Relaxed structures from a DFT study of a Si dangling bond (backed by two Si and one O) near the interface of SiO2 on Si0.75Ge0.25(001) strained to Si

They can include metastable forms and reference structures, such as a clean host or a free molecule. Learned potentials proposed many of the starting structures, and made any amorphous part.

A reaction's end (Ge20H7O69Si113, net moment 1 μB), relaxed in r2SCAN:
209
Lattice="10.8886 0 0 0 10.8886 0 0.5327 0.1803 30.2467" pbc="T T T"
O 2.809 8.182 0.147
O 8.302 2.698 0.253
Si 1.652 7.087 0.598
Si 3.942 9.291 0.629
Si 4.432 4.094 0.678
Si 1.423 1.286 0.758
Si 7.228 1.554 0.764
Si 9.421 3.784 0.789
Si 7.5 7.39 0.751
Si 9.197 9.135 0.768
Si 2.848 5.429 1.866
Si 5.611 8.197 1.929
Si 8.337 5.522 1.971
Si 0.121 8.197 1.991
Si 2.863 10.871 2.025
Si 0.083 2.632 2.107
Si 5.704 2.758 2.093
Si 8.297 10.857 2.098
Si 1.519 4.074 3.309
Si 4.232 6.786 3.271
Si 4.231 1.392 3.351
Si 7.019 4.156 3.414
Si 9.713 6.8 3.385
Si 1.49 9.526 3.384
Si 6.865 9.55 3.408
Si 9.644 1.307 3.479
Si 2.882 2.758 4.713
Si 2.895 8.159 4.684
Si 8.307 8.186 4.713
Si 8.342 2.76 4.778
Ge 0.158 5.404 4.763
Ge 5.549 5.449 4.756
Ge 0.131 10.837 4.827
Ge 5.529 10.903 4.805
Ge 1.555 6.819 6.144
Ge 1.528 1.394 6.154
Ge 6.957 1.41 6.175
Si 4.202 4.075 6.158
Si 9.681 4.059 6.187
Ge 6.959 6.841 6.155
Si 4.172 9.498 6.158
Si 9.624 9.485 6.183
Si 5.565 2.755 7.547
Si 8.319 5.429 7.526
Si 5.559 8.191 7.541
Si 11.018 8.156 7.525
Si 2.855 10.874 7.536
Si 0.141 2.723 7.566
Si 2.884 5.435 7.554
Si 8.309 10.884 7.551
Si 4.199 1.382 8.872
Si 9.651 1.368 8.923
Si 1.526 4.063 8.905
Si 6.961 4.083 8.902
Si 4.217 6.826 8.918
Si 9.665 6.795 8.881
Si 1.488 9.513 8.89
Si 6.93 9.536 8.901
Si 8.307 8.161 10.224
Si 2.895 2.734 10.278
Si 8.309 2.744 10.296
Ge 5.585 5.435 10.297
Ge 11.014 5.404 10.274
Si 2.859 8.198 10.279
Ge 5.534 10.909 10.273
Ge 11.006 10.857 10.301
Ge 1.544 1.368 11.685
Ge 6.898 1.416 11.707
Si 4.228 4.066 11.7
Si 9.665 4.064 11.707
Ge 1.521 6.791 11.679
Ge 6.987 6.83 11.701
Si 9.605 9.472 11.651
Si 4.173 9.566 11.686
Si 10.942 8.101 13.013
Si 5.564 8.234 13
Si 8.23 10.822 12.989
Si 11.048 2.717 13.051
Si 2.918 5.43 13.073
Si 8.343 5.43 13.101
Si 2.867 10.901 13.141
Si 5.544 2.781 13.168
Si 9.612 1.288 14.252
Si 1.424 9.429 14.319
Si 1.561 4.055 14.414
Si 4.274 6.885 14.375
Si 6.885 9.528 14.431
Si 6.983 4.135 14.509
Si 9.651 6.799 14.505
Si 4.189 1.419 14.566
Si 10.901 10.751 15.588
Si 8.38 2.65 15.704
Si 2.81 8.157 15.703
Ge 11.095 5.41 15.821
Ge 5.772 5.739 15.848
Si 8.272 8.219 15.808
Ge 5.585 10.917 15.908
Si 3.029 2.971 15.953
O 1.075 0.89 16.3
Si 10.08 3.618 16.986
Si 4.212 4.6 17.09
Si 1.82 6.574 17.125
Si 3.956 9.617 17.094
Si 9.421 9.756 17.098
Si 7.304 1.162 17.154
Si 0.81 2.005 17.447
O 2.319 2.621 17.453
Ge 6.931 7.188 17.504
O 3.031 5.605 17.655
O 8.372 10.905 17.656
H 3.024 10.545 17.793
H 9.648 3.984 18.347
O 5.019 3.98 18.361
O 1.109 7.218 18.44
O 9.998 8.97 18.419
O 6.809 2.015 18.455
Si 5.328 8.573 18.618
O 11.194 1.208 18.763
Si 6.326 3.411 19.114
O 7.55 4.483 19.152
O 9.592 6.419 19.18
Si 10.634 7.673 19.167
Si 8.009 6.039 19.372
O 5.922 9.864 19.466
O 4.73 7.544 19.759
Si 10.916 1.239 20.352
O 5.859 3.114 20.617
O 9.327 1.184 20.723
O 11.038 8.135 20.663
O 0.671 2.608 20.888
O 4.647 0.803 21.043
O 7.74 6.361 20.955
Si 5.631 10.416 20.968
O 0.698 10.778 20.965
O 3.263 2.99 21.222
Si 4.543 7.675 21.369
Si 4.718 2.364 21.473
O 1.586 4.968 21.629
Si 10.931 9.441 21.61
O 7.034 10.894 21.583
O 3.022 7.273 21.736
Si 8.591 0.257 21.846
Si 1.785 3.35 21.783
O 4.921 9.202 21.786
O 9.351 9.717 21.865
O 5.502 6.666 22.18
Si 7.011 6.141 22.392
Si 2.313 6.073 22.559
O 7.01 4.583 22.858
O 5.198 2.579 23.007
O 0.786 9.166 23.007
O 8.734 0.97 23.281
O 1.535 2.812 23.283
O 3.452 5.254 23.369
O 7.683 7.027 23.571
O 1.3 6.682 23.652
Si 6.215 3.544 23.827
H 2.018 3.188 24.026
Si 0.648 8.063 24.175
O 9.999 7.774 24.488
Si 8.071 1.225 24.725
O 7.208 2.592 24.668
O 5.373 4.426 24.894
Si 3.923 5.127 24.9
Si 8.551 7.262 24.917
O 7.145 10.831 25.138
O 1.369 8.601 25.496
O 2.808 4.151 25.568
O 4.002 6.582 25.586
O 8.658 5.846 25.711
O 9.292 1.451 25.759
O 7.936 8.408 25.893
O 5.415 8.831 25.957
H 2.84 10.6 26.015
Si 6.849 9.585 26.145
O 0.74 2.706 26.354
Si 2.138 9.464 26.622
Si 4.51 7.676 26.67
Si 1.986 3.609 26.848
Si 10.134 2.281 26.853
O 9.35 3.671 27.171
Si 8.916 5.238 27.189
O 3.225 8.44 27.297
O 6.887 10.223 27.642
O 2.989 2.693 27.731
O 5.195 4.163 27.684
O 1.495 4.895 27.681
O 1.061 10.026 27.691
O 5.35 6.846 27.792
O 10.09 6.142 27.887
O 5.271 1.449 27.961
O 7.541 5.355 28.022
O 10.329 1.262 28.106
Si 4.496 2.827 28.306
Si 5.969 5.447 28.338
Si 6.098 0.26 28.713
Si 11.376 5.603 28.728
Si 11.086 10.869 28.763
O 1.331 6.737 29.524
O 10.032 9.861 29.476
O 5.074 10.199 29.535
H 7.746 7.322 29.565
O 7.158 0.979 29.693
O 10.755 4.5 29.728
O 1.184 0.512 29.924
O 4.463 3.063 29.91
O 5.761 5.352 29.95
H 2.385 4.515 30.047
H 2.196 3.792 30.066

A reaction's end (Ge20H7O69Si113, net moment 1 μB), relaxed in r2SCAN:
209
Lattice="10.8886 0 0 0 10.8886 0 0.5327 0.1803 30.2467" pbc="T T T"
O 2.801 8.239 0.128
O 8.328 2.714 0.252
H 1.818 4.42 0.52
Si 4.465 4.072 0.616
Si 1.635 7.151 0.553
Si 3.936 9.341 0.613
Si 1.297 1.292 0.708
Si 9.147 9.106 0.745
Si 7.255 1.566 0.761
Si 9.433 3.801 0.828
Si 7.459 7.378 0.757
Si 2.617 5.214 1.578
Si 5.574 8.203 1.919
Si 2.833 0.05 1.973
Si 8.318 5.53 1.98
Si 0.097 8.218 1.974
Si 5.711 2.762 2.078
Si 8.286 10.843 2.089
Si 0.044 2.619 2.166
Si 4.219 1.409 3.331
Si 1.489 4.059 3.337
Si 4.21 6.8 3.259
Si 1.473 9.566 3.344
Si 7.007 4.16 3.413
Si 9.705 6.811 3.377
Si 6.844 9.548 3.4
Si 9.607 1.283 3.498
Si 2.868 8.178 4.649
Si 2.88 2.765 4.717
Ge 5.52 5.451 4.736
Si 8.294 8.191 4.704
Si 8.319 2.759 4.781
Ge 0.144 5.419 4.765
Ge 0.119 10.834 4.831
Ge 5.509 10.91 4.787
Ge 1.517 1.4 6.15
Ge 1.539 6.842 6.131
Ge 6.943 6.846 6.143
Si 4.153 9.505 6.141
Ge 6.933 1.412 6.173
Si 4.189 4.085 6.161
Si 9.666 4.063 6.181
Si 9.608 9.485 6.184
Si 5.55 2.761 7.547
Si 8.301 5.431 7.519
Si 2.867 5.452 7.543
Si 5.54 8.197 7.526
Si 11.002 8.161 7.527
Si 2.841 10.878 7.532
Si 8.292 10.889 7.545
Si 11.016 2.73 7.56
Si 4.184 1.386 8.87
Si 9.637 1.373 8.916
Si 1.512 4.074 8.896
Si 6.949 4.086 8.9
Si 4.203 6.834 8.911
Si 9.649 6.796 8.877
Si 1.475 9.519 8.887
Si 6.914 9.539 8.893
Si 8.293 8.165 10.219
Si 2.881 2.743 10.272
Si 8.298 2.748 10.293
Ge 5.571 5.441 10.292
Ge 10.999 5.407 10.271
Si 2.847 8.203 10.275
Ge 5.521 10.913 10.269
Ge 10.993 10.863 10.297
Si 9.592 9.475 11.646
Ge 1.531 1.374 11.68
Ge 6.888 1.418 11.703
Si 4.217 4.071 11.696
Si 9.653 4.066 11.705
Ge 1.51 6.795 11.674
Ge 6.975 6.834 11.697
Si 4.162 9.57 11.683
Si 11.036 2.72 13.05
Si 10.932 8.105 13.009
Si 5.553 8.238 12.997
Si 8.221 10.825 12.988
Si 2.907 5.434 13.069
Si 8.332 5.433 13.098
Si 2.855 10.906 13.136
Si 5.534 2.784 13.163
Si 9.603 1.29 14.254
Si 1.415 9.433 14.316
Si 1.551 4.059 14.41
Si 4.265 6.888 14.372
Si 6.876 9.529 14.43
Si 6.974 4.135 14.506
Si 9.643 6.801 14.501
Si 4.181 1.421 14.562
Si 10.893 10.752 15.59
Si 8.371 2.652 15.706
Si 2.801 8.161 15.7
Ge 11.086 5.411 15.82
Ge 5.765 5.741 15.843
Si 8.267 8.22 15.806
Si 3.021 2.974 15.945
Ge 5.575 10.919 15.906
O 1.069 0.888 16.302
Si 10.074 3.617 16.986
Si 4.203 4.603 17.084
Si 1.811 6.577 17.122
Si 3.952 9.615 17.095
Si 9.414 9.756 17.1
Si 7.294 1.162 17.155
Si 0.809 2.006 17.448
O 2.316 2.625 17.447
Ge 6.932 7.181 17.5
O 3.023 5.607 17.65
O 8.365 10.906 17.655
H 3.022 10.54 17.8
H 9.646 3.983 18.348
O 5.011 3.978 18.353
O 1.103 7.22 18.438
O 9.99 8.97 18.423
O 6.795 2.009 18.458
Si 5.332 8.567 18.612
O 11.205 1.211 18.77
Si 6.313 3.409 19.112
O 7.542 4.476 19.143
O 9.589 6.418 19.182
Si 10.629 7.674 19.171
Si 8.007 6.029 19.374
O 5.933 9.856 19.458
O 4.742 7.536 19.755
Si 10.922 1.236 20.358
O 5.841 3.123 20.615
O 9.331 1.175 20.718
O 11.038 8.133 20.666
O 0.67 2.603 20.906
O 4.652 0.796 21.021
O 7.745 6.333 20.96
Si 5.639 10.41 20.959
O 0.703 10.774 20.972
O 3.257 2.973 21.256
Si 4.555 7.67 21.365
Si 4.718 2.35 21.476
O 1.585 4.969 21.639
Si 10.936 9.437 21.619
O 7.04 10.889 21.579
O 3.031 7.27 21.725
Si 8.596 0.254 21.845
Si 1.778 3.35 21.805
O 4.93 9.197 21.778
O 9.357 9.714 21.875
O 5.512 6.663 22.18
Si 7.013 6.116 22.397
Si 2.329 6.074 22.559
O 7 4.559 22.866
O 5.223 2.532 23.006
O 0.795 9.162 23.015
O 8.743 0.975 23.275
O 1.514 2.831 23.309
O 3.473 5.246 23.35
O 7.691 6.99 23.579
O 1.344 6.691 23.673
Si 6.218 3.509 23.836
H 1.96 3.245 24.055
Si 0.662 8.06 24.188
O 10.012 7.743 24.469
Si 8.107 1.217 24.733
O 7.222 2.573 24.687
O 5.351 4.375 24.895
Si 3.93 5.132 24.887
Si 8.574 7.22 24.916
O 7.209 10.809 25.159
O 4.063 6.595 25.547
O 1.343 8.611 25.527
O 2.76 4.233 25.569
O 9.35 1.446 25.743
O 8.702 5.8 25.702
O 7.959 8.36 25.899
O 5.446 8.848 25.961
H 2.819 10.597 26.065
Si 6.9 9.56 26.156
O 0.775 2.717 26.414
Si 4.549 7.676 26.653
Si 2.14 9.443 26.661
Si 10.168 2.252 26.873
Si 2.052 3.594 26.875
O 9.352 3.62 27.201
Si 8.974 5.201 27.183
O 3.249 8.412 27.284
O 3.138 2.639 27.593
O 5.311 4.162 27.636
O 6.959 10.173 27.663
O 10.201 6.059 27.833
O 5.398 6.843 27.765
O 1.097 9.979 27.781
O 5.403 1.437 27.893
O 1.648 4.807 27.855
O 7.619 5.392 28.039
O 10.351 1.208 28.108
Si 4.614 2.811 28.224
Si 6.038 5.455 28.317
Si 6.169 0.247 28.699
Si 0.563 5.59 28.762
Si 11.028 10.787 28.802
O 9.921 9.765 29.416
O 1.318 6.837 29.466
O 5.103 10.231 29.522
H 7.721 7.315 29.568
O 7.213 0.972 29.689
O 4.545 3.046 29.825
O 10.83 4.542 29.815
O 5.797 5.355 29.925
H 2.392 2.4 29.97
O 0.969 0.362 30.106

A reaction's end (Ge20H7O69Si113, net moment 1 μB), relaxed in r2SCAN:
209
Lattice="10.8886 0 0 0 10.8886 0 0.5327 0.1803 30.2467" pbc="T T T"
O 2.844 8.194 0.16
O 8.347 2.725 0.251
Si 4.344 4.116 0.614
Si 1.667 7.116 0.586
Si 3.976 9.292 0.658
Si 1.414 1.215 0.798
Si 7.265 1.578 0.751
Si 9.447 3.813 0.838
Si 7.498 7.38 0.775
Si 9.182 9.128 0.775
Si 2.811 5.431 1.854
Si 5.655 2.761 2.013
Si 8.321 5.516 2.008
Si 0.115 8.194 1.987
Si 5.619 8.185 1.958
Si 0.1 2.613 2.121
Si 2.87 10.837 2.06
Si 8.299 10.868 2.103
Si 4.235 1.392 3.341
Si 1.515 4.069 3.318
Si 4.216 6.773 3.271
Si 6.97 4.135 3.391
Si 9.713 6.8 3.396
Si 1.48 9.503 3.402
Si 6.872 9.555 3.418
Si 9.645 1.302 3.492
Si 2.887 2.755 4.713
Si 2.883 8.138 4.696
Si 8.312 8.189 4.722
Si 8.314 2.751 4.764
Ge 0.151 5.397 4.772
Ge 5.53 5.435 4.755
Ge 0.127 10.829 4.838
Ge 5.525 10.904 4.806
Ge 6.952 6.834 6.145
Ge 1.528 1.391 6.153
Ge 6.951 1.404 6.183
Si 4.195 4.068 6.171
Si 9.659 4.051 6.178
Ge 1.547 6.804 6.16
Si 4.165 9.492 6.154
Si 9.622 9.481 6.198
Si 8.309 5.425 7.524
Si 11.014 8.149 7.536
Si 5.554 8.185 7.537
Si 2.852 10.869 7.538
Si 5.56 2.749 7.555
Si 11.017 2.718 7.558
Si 2.877 5.424 7.567
Si 8.303 10.88 7.559
Si 4.193 1.375 8.877
Si 9.647 1.364 8.926
Si 1.514 4.053 8.908
Si 6.956 4.08 8.906
Si 4.213 6.822 8.92
Si 9.657 6.787 8.885
Si 1.486 9.509 8.895
Si 6.923 9.528 8.903
Si 8.301 8.156 10.228
Si 2.886 2.728 10.281
Si 8.306 2.742 10.299
Ge 5.58 5.433 10.301
Ge 11.006 5.398 10.277
Si 2.857 8.194 10.282
Ge 5.529 10.903 10.276
Ge 11.003 10.854 10.305
Ge 1.539 1.363 11.693
Ge 6.895 1.412 11.708
Si 4.222 4.063 11.701
Si 9.66 4.06 11.713
Ge 1.518 6.786 11.679
Ge 6.982 6.826 11.707
Si 9.601 9.467 11.653
Si 4.17 9.562 11.691
Si 10.941 8.097 13.013
Si 5.56 8.232 13.006
Si 8.227 10.82 12.991
Si 11.043 2.715 13.057
Si 2.914 5.427 13.076
Si 8.339 5.426 13.107
Si 2.864 10.897 13.146
Si 5.54 2.778 13.168
Si 9.607 1.286 14.257
Si 1.422 9.424 14.322
Si 1.558 4.054 14.418
Si 4.269 6.883 14.38
Si 6.883 9.525 14.435
Si 6.978 4.131 14.512
Si 9.652 6.796 14.507
Si 4.188 1.418 14.568
Si 10.899 10.748 15.589
Si 8.377 2.649 15.711
Si 2.806 8.155 15.711
Ge 11.095 5.41 15.829
Ge 5.77 5.739 15.849
Si 8.277 8.218 15.808
Ge 5.584 10.918 15.91
Si 3.027 2.97 15.954
O 1.078 0.89 16.293
Si 10.081 3.614 16.991
Si 4.209 4.601 17.09
Si 1.817 6.574 17.137
Si 3.958 9.616 17.096
Si 9.423 9.756 17.102
Si 7.302 1.16 17.161
Si 0.812 1.999 17.445
O 2.32 2.617 17.455
Ge 6.942 7.182 17.501
O 3.029 5.603 17.663
O 8.373 10.903 17.659
H 3.029 10.541 17.804
O 5.021 3.975 18.355
H 9.655 3.979 18.355
O 9.998 8.969 18.424
O 6.808 2.01 18.465
O 1.108 7.215 18.456
Si 5.349 8.576 18.606
O 11.197 1.19 18.756
Si 6.327 3.413 19.113
O 7.555 4.48 19.143
O 9.591 6.423 19.202
Si 10.633 7.678 19.181
Si 8.008 6.034 19.384
O 5.949 9.869 19.447
O 4.765 7.548 19.754
Si 10.917 1.247 20.344
O 5.856 3.138 20.619
O 9.328 1.203 20.716
O 11.032 8.15 20.676
O 0.675 2.624 20.854
Si 5.637 10.438 20.938
O 4.643 0.819 20.982
O 7.733 6.333 20.971
O 0.693 10.794 20.982
O 3.258 3 21.217
Si 4.557 7.703 21.358
Si 4.712 2.368 21.454
O 1.59 4.997 21.577
Si 10.919 9.458 21.622
O 7.029 10.93 21.57
O 3.026 7.309 21.697
Si 8.585 0.284 21.84
Si 1.777 3.379 21.754
O 4.921 9.234 21.763
O 9.338 9.739 21.867
O 5.51 6.713 22.197
Si 7 6.137 22.41
Si 2.32 6.101 22.507
O 6.956 4.583 22.885
O 5.195 2.536 22.992
O 0.76 9.182 23.028
O 8.727 1.003 23.274
O 1.501 2.868 23.259
O 3.472 5.283 23.3
O 1.318 6.696 23.618
O 7.696 7.002 23.591
Si 6.174 3.518 23.835
H 1.922 3.301 24.008
Si 0.655 8.056 24.179
O 10.017 7.731 24.508
Si 8.075 1.237 24.725
O 7.182 2.586 24.685
Si 3.89 5.161 24.846
O 5.285 4.36 24.896
Si 8.564 7.234 24.937
O 7.181 10.823 25.141
O 2.669 4.304 25.494
O 4.049 6.611 25.525
O 1.382 8.579 25.504
O 8.661 5.817 25.737
O 9.301 1.471 25.753
O 7.956 8.392 25.905
O 5.44 8.846 25.944
H 2.836 10.585 26.039
Si 6.879 9.581 26.148
O 0.737 2.74 26.364
Si 4.548 7.674 26.641
Si 2.155 9.432 26.637
Si 2.009 3.634 26.807
Si 10.146 2.267 26.866
O 9.355 3.642 27.235
Si 8.964 5.223 27.215
O 3.259 8.413 27.288
O 3.14 2.678 27.45
O 6.91 10.214 27.646
O 5.348 4.144 27.656
O 5.403 6.832 27.743
O 1.088 9.969 27.731
O 1.618 4.836 27.81
O 10.195 6.102 27.838
O 5.328 1.461 28.027
O 10.363 1.207 28.088
O 7.625 5.404 28.098
Si 4.539 2.854 28.229
Si 6.034 5.457 28.336
Si 6.155 0.255 28.736
Si 0.566 5.628 28.751
Si 11.088 10.808 28.786
H 0.958 2.69 29.048
H 1.643 2.793 29.323
O 1.394 6.815 29.472
O 9.998 9.815 29.464
H 7.74 7.33 29.588
O 5.136 10.209 29.58
O 7.254 0.963 29.678
O 4.239 3.2 29.792
O 10.821 4.646 29.855
O 5.743 5.364 29.935
O 1.144 0.405 30.006

A reaction's end (Ge20H7O69Si113, net moment 1 μB), relaxed in r2SCAN:
209
Lattice="10.8886 0 0 0 10.8886 0 0.5327 0.1803 30.2467" pbc="T T T"
O 2.842 8.198 0.145
Si 1.13 1.625 0.265
O 8.343 2.727 0.265
H 2.559 1.335 0.509
Si 4.375 4.155 0.611
Si 1.671 7.118 0.583
Si 3.971 9.292 0.652
Si 7.266 1.573 0.758
Si 7.484 7.369 0.776
Si 9.158 9.106 0.754
Si 9.425 3.828 0.864
Si 2.828 5.45 1.855
Si 5.654 2.762 2.01
Si 8.302 5.525 2.02
Si 0.102 8.192 1.968
Si 5.616 8.193 1.951
Si 0.106 2.633 2.111
Si 8.305 10.855 2.091
Si 2.956 10.735 2.173
Si 1.531 4.078 3.306
Si 4.217 6.792 3.276
Si 4.249 1.393 3.353
Si 6.967 4.13 3.396
Si 9.714 6.801 3.393
Si 1.448 9.493 3.408
Si 6.874 9.555 3.415
Si 9.668 1.284 3.464
Si 8.338 2.746 4.745
Si 2.89 2.756 4.71
Si 2.876 8.146 4.698
Si 8.314 8.189 4.721
Ge 0.162 5.401 4.764
Ge 5.528 5.44 4.756
Ge 0.121 10.826 4.849
Ge 5.545 10.91 4.817
Ge 6.954 6.833 6.145
Si 4.167 9.499 6.149
Ge 1.532 1.391 6.151
Ge 6.981 1.404 6.183
Si 4.198 4.067 6.17
Si 9.67 4.05 6.168
Ge 1.554 6.8 6.166
Si 9.62 9.476 6.204
Si 5.575 2.749 7.546
Si 8.315 5.422 7.518
Si 11.018 8.145 7.537
Si 5.554 8.185 7.532
Si 2.856 10.871 7.537
Si 0.133 2.717 7.555
Si 2.881 5.418 7.572
Si 8.313 10.877 7.569
Si 4.202 1.377 8.871
Si 9.655 1.364 8.93
Si 1.516 4.049 8.91
Si 6.962 4.08 8.903
Si 4.216 6.822 8.919
Si 9.659 6.785 8.883
Si 1.489 9.509 8.893
Si 6.922 9.527 8.903
Si 8.302 8.153 10.226
Si 2.893 2.725 10.279
Si 8.31 2.742 10.298
Ge 5.585 5.433 10.298
Ge 11.008 5.397 10.277
Si 2.859 8.194 10.281
Ge 5.53 10.903 10.275
Ge 11.01 10.853 10.307
Si 9.602 9.467 11.649
Ge 1.546 1.362 11.693
Ge 6.897 1.411 11.706
Si 4.225 4.063 11.698
Si 9.662 4.059 11.713
Ge 1.519 6.786 11.677
Ge 6.984 6.826 11.707
Si 4.171 9.562 11.69
Si 10.941 8.097 13.011
Si 5.561 8.231 13.004
Si 8.228 10.818 12.989
Si 11.046 2.713 13.055
Si 2.916 5.427 13.072
Si 8.34 5.426 13.107
Si 2.866 10.896 13.147
Si 5.542 2.778 13.166
Si 9.608 1.285 14.254
Si 1.42 9.423 14.321
Si 1.558 4.054 14.415
Si 4.269 6.883 14.378
Si 6.883 9.525 14.434
Si 6.978 4.13 14.511
Si 9.652 6.797 14.506
Si 4.189 1.417 14.567
Si 10.899 10.748 15.588
Si 8.376 2.647 15.708
Si 2.803 8.153 15.708
Ge 11.094 5.41 15.825
Ge 5.769 5.737 15.848
Si 8.276 8.218 15.809
Ge 5.584 10.917 15.909
Si 3.027 2.97 15.951
O 1.077 0.891 16.29
Si 10.078 3.617 16.985
Si 4.207 4.601 17.089
Si 1.814 6.573 17.136
Si 3.955 9.614 17.091
Si 9.421 9.756 17.1
Si 7.301 1.16 17.16
Si 0.81 2.003 17.44
O 2.319 2.618 17.452
Ge 6.938 7.18 17.502
O 3.028 5.603 17.662
O 8.371 10.903 17.658
H 3.026 10.539 17.798
H 9.652 3.982 18.348
O 5.019 3.976 18.354
O 9.996 8.968 18.422
O 6.806 2.01 18.463
O 1.103 7.212 18.455
Si 5.339 8.571 18.604
O 11.19 1.196 18.75
Si 6.323 3.412 19.113
O 7.552 4.479 19.147
O 9.585 6.424 19.207
Si 10.629 7.677 19.181
Si 8.003 6.033 19.387
O 5.936 9.867 19.443
O 4.754 7.545 19.754
Si 10.908 1.252 20.337
O 5.849 3.133 20.617
O 9.319 1.205 20.707
O 11.029 8.154 20.674
O 0.663 2.629 20.852
Si 5.626 10.437 20.934
O 4.632 0.818 20.98
O 7.722 6.332 20.973
O 0.688 10.8 20.971
O 3.247 3.002 21.211
Si 4.7 2.367 21.45
Si 4.545 7.701 21.359
O 1.579 4.999 21.576
Si 10.916 9.465 21.615
O 7.02 10.926 21.56
O 3.015 7.31 21.7
Si 8.576 0.286 21.831
Si 1.767 3.381 21.751
O 4.912 9.232 21.761
O 9.335 9.745 21.862
O 5.497 6.71 22.198
Si 6.988 6.137 22.411
Si 2.301 6.106 22.51
O 6.941 4.584 22.888
O 5.178 2.537 22.989
O 0.764 9.197 23.018
O 8.708 1.009 23.262
O 1.493 2.869 23.257
O 3.445 5.289 23.316
O 1.286 6.702 23.608
O 7.686 7.002 23.591
Si 6.155 3.518 23.835
H 1.912 3.304 24.007
Si 0.643 8.072 24.169
O 9.997 7.779 24.496
Si 8.063 1.241 24.717
O 7.163 2.586 24.684
O 5.264 4.358 24.895
Si 3.869 5.16 24.86
Si 8.558 7.247 24.932
O 7.175 10.825 25.141
O 2.651 4.303 25.513
O 4.033 6.609 25.541
O 1.38 8.582 25.493
O 9.297 1.482 25.73
O 8.693 5.83 25.724
O 7.934 8.389 25.909
O 5.419 8.857 25.935
Si 6.862 9.585 26.146
H 2.806 10.601 26.056
O 0.742 2.705 26.387
Si 4.535 7.686 26.643
Si 2.132 9.435 26.639
Si 2.01 3.604 26.823
Si 10.134 2.261 26.863
O 9.354 3.645 27.22
Si 8.978 5.229 27.202
O 3.244 8.424 27.29
O 3.161 2.663 27.45
O 5.352 4.179 27.641
O 6.887 10.216 27.646
O 5.403 6.861 27.748
O 1.049 9.953 27.726
O 10.215 6.088 27.839
O 1.616 4.775 27.858
O 5.36 1.499 28.04
O 10.306 1.187 28.074
O 7.633 5.428 28.071
Si 4.556 2.886 28.224
Si 6.046 5.486 28.327
Si 6.153 0.267 28.742
Si 0.568 5.6 28.77
Si 11.006 10.772 28.761
H 1.522 2.746 29.388
O 9.93 9.753 29.421
O 1.403 6.792 29.476
H 7.734 7.316 29.589
O 5.111 10.247 29.587
O 7.268 0.947 29.687
O 4.262 3.267 29.777
O 10.81 4.629 29.873
O 5.781 5.394 29.933
O 1.001 0.387 30.024
